Relaxed point defects in AgPt3Sn4 (P-3m1)

Each is one defect in a periodic cell, named by the atoms that it adds and removes. Nearby atoms may have rearranged, and its site needn't be the most stable one. Unless it was free, the lattice is the bulk crystal's, which may come from another functional.

One interstitial H atom (Ag8HPt24Sn32), relaxed in r2SCAN with the lattice free:
65
Lattice="8.444 0 0 -12.666 -7.3193 -0.0041 -25.332 -14.6508 -21.9205" pbc="T T T"
H -27.443 -19.944 -21.207
Ag -29.52 -19.549 -21.21
Ag -25.367 -19.549 -21.21
Ag -27.443 -15.942 -21.213
Ag -23.221 -15.908 -21.232
Sn -31.665 -18.339 -19.715
Sn -21.079 -14.667 -19.661
Sn -16.92 -14.667 -19.661
Sn -27.443 -18.287 -19.547
Pt -33.758 -19.541 -18.395
Pt -29.573 -19.541 -18.395
Pt -23.221 -15.873 -18.434
Pt -18.999 -15.846 -18.366
Sn -25.318 -17.088 -17.052
Sn -21.125 -17.088 -17.052
Sn -23.221 -13.441 -17.062
Sn -18.999 -13.425 -17.037
Pt -27.443 -15.875 -15.663
Pt -23.221 -15.87 -15.686
Pt -21.111 -12.209 -15.672
Pt -16.888 -12.209 -15.672
Sn -25.333 -14.649 -14.402
Sn -21.11 -14.649 -14.402
Sn -18.999 -10.988 -14.391
Sn -14.777 -10.989 -14.395
Pt -23.221 -15.868 -12.921
Pt -18.999 -15.865 -12.905
Pt -21.111 -12.209 -12.912
Pt -16.888 -12.209 -12.912
Sn -23.221 -13.432 -11.896
Sn -18.999 -13.427 -11.893
Sn -16.89 -9.771 -11.894
Sn -12.665 -9.771 -11.894
Sn -21.112 -12.211 -10.032
Sn -16.887 -12.211 -10.032
Sn -14.777 -8.547 -10.029
Sn -10.555 -8.549 -10.032
Pt -16.889 -9.772 -9.02
Pt -12.666 -9.772 -9.02
Pt -10.555 -6.113 -9.008
Pt -6.333 -6.109 -9.009
Sn -18.999 -10.992 -7.524
Sn -14.777 -10.99 -7.525
Sn -12.666 -7.331 -7.521
Sn -8.445 -7.331 -7.521
Pt -16.89 -9.769 -6.261
Pt -12.665 -9.769 -6.261
Pt -10.555 -6.11 -6.246
Pt -6.333 -6.113 -6.247
Sn -14.777 -8.55 -4.872
Sn -10.555 -8.544 -4.869
Sn -8.44 -4.89 -4.862
Sn -4.227 -4.89 -4.862
Pt -6.333 -6.112 -3.517
Pt -2.111 -6.097 -3.53
Pt -4.229 -2.447 -3.541
Pt 0.006 -2.447 -3.541
Sn -12.683 -7.347 -2.267
Sn -8.428 -7.347 -2.267
Sn -6.333 -3.668 -2.253
Sn -2.111 -3.633 -2.27
Ag -10.555 -6.176 -0.8
Ag -6.333 -6.12 -0.679
Ag -4.226 -2.461 -0.713
Ag 0.003 -2.461 -0.713
